Relaxed structures: Al0.625Ga0.375As0.875P0.125/Ge0.9375Sn0.0625 on Ge(110)

Each layer is strained to the substrate's lattice, and an alloy is one quasirandom cell.

A superlattice of the two layers (Al20As28Ga12Ge60P4Sn4), relaxed in r2SCAN:
128
Lattice="7.9903 0 0 0 11.3 0 0 0 32.1429" pbc="T T T"
As 5.957 4.163 1.014
As 2.018 9.843 1.013
Al 0.003 11.254 0.978
Al 3.989 11.29 0.982
As 2.027 4.158 1.065
Al 0.004 5.497 1.121
Al 3.981 5.636 1.065
As 5.969 9.851 1.069
As 3.996 1.304 3.037
As 7.984 1.311 3.023
Ga 2.008 2.708 3.028
Ga 5.978 2.723 3.002
P 3.995 6.975 3.037
As 7.987 6.979 3.046
Al 2.044 8.343 2.983
Ga 5.943 8.348 3.018
As 2.01 4.175 4.992
As 5.978 4.175 4.981
Ga 3.994 5.628 5.009
Ga 7.988 5.565 5.028
As 2.006 9.768 4.978
As 5.98 9.77 5.009
Al 3.995 11.188 5.013
Al 7.987 11.178 5.004
As 0.001 1.321 6.984
As 3.99 1.321 6.988
Al 2.002 2.744 6.977
Ga 5.983 2.743 6.971
As 0 6.979 7.012
P 3.992 6.97 6.994
Al 2.042 8.343 6.973
Al 5.944 8.335 6.984
As 2.014 4.172 8.957
As 5.975 4.171 8.96
Al -0.001 5.546 8.982
Al 3.994 5.621 8.972
As 2.01 9.778 8.959
As 5.978 9.78 8.955
Al 3.994 11.207 8.98
Al 7.989 11.19 8.975
Ga 2.004 2.749 10.944
Ga 5.986 2.746 10.95
P 3.993 6.972 10.948
Al 2.045 8.347 10.947
Ga 5.945 8.341 10.933
As 0 1.324 10.966
As 3.994 1.326 10.97
As 0.002 6.977 10.956
As 2.014 4.169 12.927
As 5.977 4.165 12.937
Ga 7.988 5.549 12.937
Ga 3.998 5.621 12.928
As 2.013 9.777 12.929
As 5.978 9.773 12.906
Al 7.987 11.173 12.945
Al 3.999 11.198 12.952
As 4.006 1.348 14.932
As 7.982 1.345 14.916
Al 2.001 2.758 14.926
P 3.996 7.001 14.9
As 7.989 7.021 14.897
Al 2.05 8.387 14.945
Al 5.941 8.389 14.914
Ga 5.991 2.801 14.978
Ge 2.001 4.268 16.854
Ge 5.993 4.285 16.91
Ge 0.018 5.672 16.934
Ge 3.98 5.693 16.9
Ge 2.006 9.887 16.909
Ge 5.989 9.895 16.86
Ge 0.004 0.003 16.985
Ge 3.996 0.004 16.993
Ge 5.996 8.498 18.849
Ge 0.024 1.538 18.92
Ge 3.976 1.538 18.9
Ge 5.982 2.919 18.94
Ge 2.013 2.964 18.906
Ge 0.022 7.133 18.886
Ge 3.981 7.134 18.904
Ge 2.003 8.583 18.973
Ge 7.988 5.667 20.837
Ge 3.917 0.219 20.939
Ge 3.997 5.747 20.947
Sn 5.98 9.999 20.95
Ge 0.089 0.186 20.962
Ge 2.015 4.303 20.956
Ge 5.977 4.297 20.96
Ge 2.023 10.021 20.97
Ge 0.018 1.529 23.007
Ge 3.982 1.534 23.002
Ge 5.996 2.931 23.007
Ge 1.999 2.953 23.018
Sn 0.015 7.133 22.97
Ge 3.975 7.141 22.996
Ge 2.082 8.663 23.001
Ge 5.901 8.585 23.093
Ge 0.004 0.103 25.018
Ge 3.993 0.127 25.027
Ge 2.013 4.311 25.046
Ge 5.977 4.315 25.044
Ge 3.977 5.74 25.016
Ge 2.015 10.003 25.044
Ge 0.016 5.665 25.084
Ge 5.977 10.001 25.054
Ge 0.016 1.53 27.026
Ge 3.98 1.529 27.019
Ge 2.015 2.933 27.046
Ge 0.018 7.132 27.014
Ge 3.983 7.135 27.033
Ge 5.995 8.505 26.983
Ge 5.976 2.91 27.054
Ge 2.003 8.581 27.055
Ge 3.918 0.216 29.048
Ge 7.986 5.699 28.978
Ge 0.088 0.196 29.071
Ge 2.01 4.33 29.069
Ge 5.978 4.323 29.06
Ge 3.996 5.771 29.085
Ge 2.018 10.028 29.06
Sn 5.985 10.003 29.095
Ge 5.99 2.861 31.048
Ge 2.072 8.586 31.042
Ge 3.976 1.47 31.138
Ge 1.999 2.899 31.086
Ge 0.019 1.467 31.154
Sn 0.023 7.036 31.181
Ge 3.961 7.069 31.181
Ge 5.906 8.497 31.185
